Relaxed structures from a DFT study of Si(CH3)(OC(CH3)(CHC(CH3)(O))) adsorbed on Mo(110)

They can include metastable forms and reference structures, such as a clean host or a free molecule. Learned potentials proposed many of the starting structures, and made any amorphous part.

A slab (C6H10Mo64O2Si), relaxed in rev-vdW-DF2 with the first 32 atoms held:
83
Lattice="10.9074 0 0 -3.6358 10.2836 0 0 0 25" pbc="T T F"
Mo 0 0 6
Mo 2.727 0 6
Mo 5.454 0 6
Mo 8.181 0 6
Mo -0.909 2.571 6
Mo 1.818 2.571 6
Mo 4.545 2.571 6
Mo 7.272 2.571 6
Mo -1.818 5.142 6
Mo 0.909 5.142 6
Mo 3.636 5.142 6
Mo 6.363 5.142 6
Mo -2.727 7.713 6
Mo 0 7.713 6
Mo 2.727 7.713 6
Mo 5.454 7.713 6
Mo 0.909 1.285 8.226
Mo 3.636 1.285 8.226
Mo 6.363 1.285 8.226
Mo 9.089 1.285 8.226
Mo 0 3.856 8.226
Mo 2.727 3.856 8.226
Mo 5.454 3.856 8.226
Mo 8.181 3.856 8.226
Mo -0.909 6.427 8.226
Mo 1.818 6.427 8.226
Mo 4.545 6.427 8.226
Mo 7.272 6.427 8.226
Mo -1.818 8.998 8.226
Mo 0.909 8.998 8.226
Mo 3.636 8.998 8.226
Mo 6.363 8.998 8.226
Mo 0.029 0.005 10.439
Mo 8.219 0.016 10.434
Mo 9.06 5.108 10.403
Mo 5.484 0.005 10.462
Mo -0.906 2.573 10.466
Mo 1.817 2.572 10.463
Mo 4.537 2.575 10.457
Mo 7.255 2.572 10.458
Mo 0.892 5.134 10.463
Mo 3.612 5.139 10.454
Mo 6.337 5.152 10.479
Mo 0.004 7.722 10.464
Mo 2.726 7.709 10.5
Mo 5.447 7.726 10.495
Mo 8.164 7.708 10.476
Mo -0.902 10.28 10.459
Mo 0.912 1.266 12.594
Mo 3.635 1.285 12.605
Mo 6.356 1.335 12.601
Mo 9.082 1.294 12.563
Mo -0.011 3.838 12.612
Mo 5.432 3.839 12.612
Mo 2.706 3.869 12.605
Mo 8.152 3.867 12.595
Mo -0.981 6.355 12.587
Mo 1.82 6.369 12.643
Mo 7.326 6.367 12.64
Mo 0.883 9.024 12.65
Mo 4.491 6.377 12.699
Mo -1.798 9.046 12.662
Mo 6.35 9.01 12.659
Mo 3.615 9.077 12.713
O 6.011 7.354 14.07
O 1.424 7.731 14.426
C 3.787 7.823 14.537
Si -0.46 7.726 14.558
C 5.149 8.402 14.569
C 2.563 8.622 14.685
H 3.729 6.741 14.845
H 6.783 9.357 15.613
H 1.362 10.097 15.689
C 5.734 9.076 15.791
C 2.3 9.542 15.847
H 6.737 0.003 15.93
H 5.184 9.995 16.027
C -0.735 7.84 16.418
H -1.793 7.613 16.614
H 5.689 8.396 16.662
H -0.515 8.844 16.807
H 2.235 8.98 16.797
H -0.113 7.102 16.947

A slab (C6H10Mo64O2Si), relaxed in rev-vdW-DF2 with the first 32 atoms held:
83
Lattice="10.9074 0 0 -3.6358 10.2836 0 0 0 25" pbc="T T F"
Mo 0 0 6
Mo 2.727 0 6
Mo 5.454 0 6
Mo 8.181 0 6
Mo -0.909 2.571 6
Mo 1.818 2.571 6
Mo 4.545 2.571 6
Mo 7.272 2.571 6
Mo -1.818 5.142 6
Mo 0.909 5.142 6
Mo 3.636 5.142 6
Mo 6.363 5.142 6
Mo -2.727 7.713 6
Mo 0 7.713 6
Mo 2.727 7.713 6
Mo 5.454 7.713 6
Mo 0.909 1.285 8.226
Mo 3.636 1.285 8.226
Mo 6.363 1.285 8.226
Mo 9.089 1.285 8.226
Mo 0 3.856 8.226
Mo 2.727 3.856 8.226
Mo 5.454 3.856 8.226
Mo 8.181 3.856 8.226
Mo -0.909 6.427 8.226
Mo 1.818 6.427 8.226
Mo 4.545 6.427 8.226
Mo 7.272 6.427 8.226
Mo -1.818 8.998 8.226
Mo 0.909 8.998 8.226
Mo 3.636 8.998 8.226
Mo 6.363 8.998 8.226
Mo 7.285 2.598 10.434
Mo 9.998 2.562 10.448
Mo 6.389 5.153 10.438
Mo 0.007 7.701 10.449
Mo 7.248 10.248 10.406
Mo 5.431 0.006 10.514
Mo 8.164 0.006 10.463
Mo 1.824 2.581 10.453
Mo 4.553 2.566 10.509
Mo -1.799 5.139 10.473
Mo 0.914 5.146 10.452
Mo 3.665 5.143 10.462
Mo -2.722 7.703 10.466
Mo 2.718 7.721 10.469
Mo 5.438 7.708 10.46
Mo -0.916 10.265 10.461
Mo 0.868 1.202 12.583
Mo 9.072 1.295 12.606
Mo 2.69 3.881 12.608
Mo 8.231 3.865 12.585
Mo -0.875 6.434 12.606
Mo 4.548 6.429 12.605
Mo 7.251 6.405 12.584
Mo 1.815 6.457 12.599
Mo -1.837 8.952 12.582
Mo 3.687 8.959 12.622
Mo 6.362 8.995 12.586
Mo 3.52 1.24 12.691
Mo 6.489 1.325 12.697
Mo 5.446 3.839 12.712
Mo 0.035 3.885 12.683
Mo 0.951 9.024 12.688
O 4.463 0.228 14.285
O 3.245 2.69 14.36
Si 1.359 2.582 14.565
C 5.64 0.879 14.701
C 5.639 2.345 14.743
C 4.532 3.322 14.686
H 6.483 2.724 15.329
H 2.918 9.359 15.457
H 3.627 5.039 15.628
C 6.387 0.121 15.77
C 4.402 4.285 15.84
H 7.364 0.581 15.969
H 5.354 4.817 15.983
C 1.199 2.672 16.437
H 5.799 0.106 16.707
H 0.145 2.512 16.705
H 1.514 3.655 16.816
H 4.15 3.759 16.779
H 1.809 1.887 16.91

A slab (C6H10Mo64O2Si), relaxed in rev-vdW-DF2 with the first 32 atoms held:
83
Lattice="10.9074 0 0 -3.6358 10.2836 0 0 0 25" pbc="T T F"
Mo 0 0 6
Mo 2.727 0 6
Mo 5.454 0 6
Mo 8.181 0 6
Mo -0.909 2.571 6
Mo 1.818 2.571 6
Mo 4.545 2.571 6
Mo 7.272 2.571 6
Mo -1.818 5.142 6
Mo 0.909 5.142 6
Mo 3.636 5.142 6
Mo 6.363 5.142 6
Mo -2.727 7.713 6
Mo 0 7.713 6
Mo 2.727 7.713 6
Mo 5.454 7.713 6
Mo 0.909 1.285 8.226
Mo 3.636 1.285 8.226
Mo 6.363 1.285 8.226
Mo 9.089 1.285 8.226
Mo 0 3.856 8.226
Mo 2.727 3.856 8.226
Mo 5.454 3.856 8.226
Mo 8.181 3.856 8.226
Mo -0.909 6.427 8.226
Mo 1.818 6.427 8.226
Mo 4.545 6.427 8.226
Mo 7.272 6.427 8.226
Mo -1.818 8.998 8.226
Mo 0.909 8.998 8.226
Mo 3.636 8.998 8.226
Mo 6.363 8.998 8.226
Mo 5.469 0.031 10.421
Mo 9.085 5.129 10.445
Mo 3.625 5.169 10.444
Mo 2.731 7.747 10.44
Mo 7.265 10.265 10.442
Mo 2.73 0.014 10.491
Mo 8.191 0.005 10.468
Mo 1.801 2.554 10.458
Mo 4.527 2.582 10.471
Mo 7.271 2.579 10.464
Mo 9.992 2.554 10.458
Mo 6.358 5.138 10.463
Mo 0.911 5.15 10.471
Mo -2.719 7.71 10.469
Mo 0.008 7.705 10.48
Mo 5.454 7.708 10.463
Mo 6.339 1.289 12.585
Mo 9.12 1.277 12.598
Mo 8.149 3.846 12.616
Mo -0.099 3.894 12.581
Mo 2.768 3.861 12.648
Mo 5.478 3.869 12.611
Mo 4.53 6.435 12.593
Mo 7.279 6.425 12.601
Mo -1.864 8.97 12.647
Mo 0.957 9.017 12.632
Mo 3.646 8.995 12.606
Mo 6.364 9.003 12.611
Mo 3.685 1.25 12.659
Mo 0.886 1.292 12.666
Mo -0.968 6.433 12.71
Mo 1.86 6.402 12.716
O 2.234 2.159 14.099
C 1.337 4.375 14.45
H 0.3 3.887 14.593
Si -0.238 8.13 14.611
C 2.442 3.443 14.721
C 1.332 5.835 14.792
O -0.051 6.335 14.792
H 4.131 2.603 15.705
C 3.338 3.336 15.917
H 3.143 6.127 15.928
C 2.073 6.356 15.999
H 1.998 7.453 16.039
H 3.82 4.288 16.159
C -0.804 8.64 16.336
H -1.169 9.677 16.308
H -1.62 7.98 16.669
H 2.772 2.995 16.804
H 1.671 5.936 16.941
H 0.02 8.578 17.065

A slab (C6H10Mo64O2Si), relaxed in rev-vdW-DF2 with the first 32 atoms held:
83
Lattice="10.9074 0 0 -3.6358 10.2836 0 0 0 25" pbc="T T F"
Mo 0 0 6
Mo 2.727 0 6
Mo 5.454 0 6
Mo 8.181 0 6
Mo -0.909 2.571 6
Mo 1.818 2.571 6
Mo 4.545 2.571 6
Mo 7.272 2.571 6
Mo -1.818 5.142 6
Mo 0.909 5.142 6
Mo 3.636 5.142 6
Mo 6.363 5.142 6
Mo -2.727 7.713 6
Mo 0 7.713 6
Mo 2.727 7.713 6
Mo 5.454 7.713 6
Mo 0.909 1.285 8.226
Mo 3.636 1.285 8.226
Mo 6.363 1.285 8.226
Mo 9.089 1.285 8.226
Mo 0 3.856 8.226
Mo 2.727 3.856 8.226
Mo 5.454 3.856 8.226
Mo 8.181 3.856 8.226
Mo -0.909 6.427 8.226
Mo 1.818 6.427 8.226
Mo 4.545 6.427 8.226
Mo 7.272 6.427 8.226
Mo -1.818 8.998 8.226
Mo 0.909 8.998 8.226
Mo 3.636 8.998 8.226
Mo 6.363 8.998 8.226
Mo 8.173 0.012 10.449
Mo 1.791 2.56 10.438
Mo 0.896 5.115 10.434
Mo -1.818 5.15 10.448
Mo -2.703 7.748 10.406
Mo -0.004 0.01 10.466
Mo 2.742 0.005 10.46
Mo 4.515 2.57 10.462
Mo 7.266 2.566 10.452
Mo 9.979 2.574 10.473
Mo 3.627 5.147 10.509
Mo 6.357 5.132 10.453
Mo 0.016 7.707 10.463
Mo 2.75 7.707 10.514
Mo 5.46 7.732 10.461
Mo 1.827 10.276 10.469
Mo 0.93 1.308 12.584
Mo 3.632 1.284 12.605
Mo 6.365 1.256 12.599
Mo 9.055 1.279 12.606
Mo -0.05 3.848 12.586
Mo 5.491 3.832 12.607
Mo -0.892 6.418 12.606
Mo 7.312 6.511 12.584
Mo -1.817 9.002 12.586
Mo 0.857 9.038 12.622
Mo 6.382 9.044 12.582
Mo 8.145 3.829 12.683
Mo 2.733 3.874 12.712
Mo 1.691 6.389 12.696
Mo 4.661 6.472 12.691
Mo 3.594 8.973 12.687
O 3.72 7.486 14.286
O 4.932 5.02 14.357
Si 6.82 5.133 14.565
C 3.645 4.392 14.687
C 2.541 5.373 14.746
C 2.541 6.837 14.701
H 1.696 4.995 15.332
H 1.632 8.645 15.453
H 4.546 2.674 15.627
C 3.774 3.43 15.841
C 1.793 7.599 15.766
H 2.821 2.901 15.988
H 0.812 7.144 15.96
C 6.978 5.042 16.437
H 8.024 5.241 16.709
H 2.376 7.61 16.707
H 4.031 3.956 16.779
H 6.7 4.046 16.811
H 6.338 5.801 16.912

A slab (C6H10Mo64O2Si), relaxed in rev-vdW-DF2 with the first 32 atoms held:
83
Lattice="10.9074 0 0 -3.6358 10.2836 0 0 0 25" pbc="T T F"
Mo 0 0 6
Mo 2.727 0 6
Mo 5.454 0 6
Mo 8.181 0 6
Mo -0.909 2.571 6
Mo 1.818 2.571 6
Mo 4.545 2.571 6
Mo 7.272 2.571 6
Mo -1.818 5.142 6
Mo 0.909 5.142 6
Mo 3.636 5.142 6
Mo 6.363 5.142 6
Mo -2.727 7.713 6
Mo 0 7.713 6
Mo 2.727 7.713 6
Mo 5.454 7.713 6
Mo 0.909 1.285 8.226
Mo 3.636 1.285 8.226
Mo 6.363 1.285 8.226
Mo 9.089 1.285 8.226
Mo 0 3.856 8.226
Mo 2.727 3.856 8.226
Mo 5.454 3.856 8.226
Mo 8.181 3.856 8.226
Mo -0.909 6.427 8.226
Mo 1.818 6.427 8.226
Mo 4.545 6.427 8.226
Mo 7.272 6.427 8.226
Mo -1.818 8.998 8.226
Mo 0.909 8.998 8.226
Mo 3.636 8.998 8.226
Mo 6.363 8.998 8.226
Mo 7.275 2.599 10.447
Mo 6.38 5.171 10.426
Mo -0.02 7.691 10.43
Mo 8.155 0.007 10.486
Mo 10.899 0.001 10.451
Mo 1.838 2.568 10.477
Mo 4.553 2.557 10.467
Mo 9.999 2.567 10.462
Mo -1.815 5.139 10.466
Mo 0.919 5.134 10.47
Mo 3.641 5.144 10.465
Mo -2.731 7.725 10.47
Mo 2.717 7.711 10.467
Mo 5.443 7.717 10.457
Mo -0.91 10.27 10.461
Mo 1.798 10.276 10.458
Mo 0.886 1.309 12.604
Mo 9.118 1.287 12.608
Mo 2.728 3.829 12.649
Mo -0.009 3.851 12.61
Mo 5.479 3.906 12.61
Mo 8.173 3.863 12.597
Mo -0.911 6.406 12.58
Mo 1.821 6.405 12.604
Mo 4.522 6.431 12.618
Mo 7.258 6.418 12.584
Mo 0.899 8.928 12.617
Mo -1.851 9.004 12.587
Mo 3.697 8.995 12.645
Mo 6.354 9.01 12.607
Mo 3.599 1.276 12.718
Mo 6.378 1.304 12.703
O 0.207 10.092 14.294
C 2.648 10.107 14.527
Si 4.536 2.893 14.677
C 1.344 9.429 14.72
H 3.494 9.405 14.784
C 6.578 1.197 14.947
H 8.733 0.935 15.152
C 7.895 1.484 15.627
O 5.526 1.867 15.598
H 8.122 2.56 15.61
H 2.607 4.171 15.655
H 0.204 7.954 15.797
C 1.137 8.526 15.903
H 1.974 7.819 16
C 3.409 3.529 16.053
H 2.949 2.68 16.582
H 7.854 1.16 16.685
H 4.001 4.119 16.772
H 1.08 9.128 16.829
